Relaxed structures: PtIn2 with Au on 1 of 7 Pt sites and Al on 1 of 14 In sites

The cell and atoms relaxed within their starting symmetry. The learned potential PET-MAD chose the sites of any additives.

The crystal (AlAuIn13Pt6), relaxed in r2SCAN:
21
Lattice="7.8339 -0.0099 -0.0072 -1.3154 7.7144 -0.0078 -1.3106 -1.5498 7.5671" pbc="T T T"
Au -1.3 7.709 0.001
In 6.484 2.456 0.26
In 3.858 7.258 0.807
Pt 3.906 2.028 0.953
In 2.612 4.394 1.34
In 1.339 1.577 1.935
Pt -0.019 3.968 2.169
In -1.291 6.386 2.502
In 5.199 3.504 2.963
Pt 3.913 5.96 3.23
In 3.899 0.672 3.485
In 1.31 5.506 4.051
Pt 1.363 0.288 4.411
In -0.035 2.636 4.595
In 6.526 -0.186 5.1
Pt 5.094 2.17 5.421
In 3.875 4.58 5.625
Al 2.596 1.755 6.205
Pt 1.348 4.055 6.465
In 1.368 -1.138 6.717
In -1.283 3.685 7.278
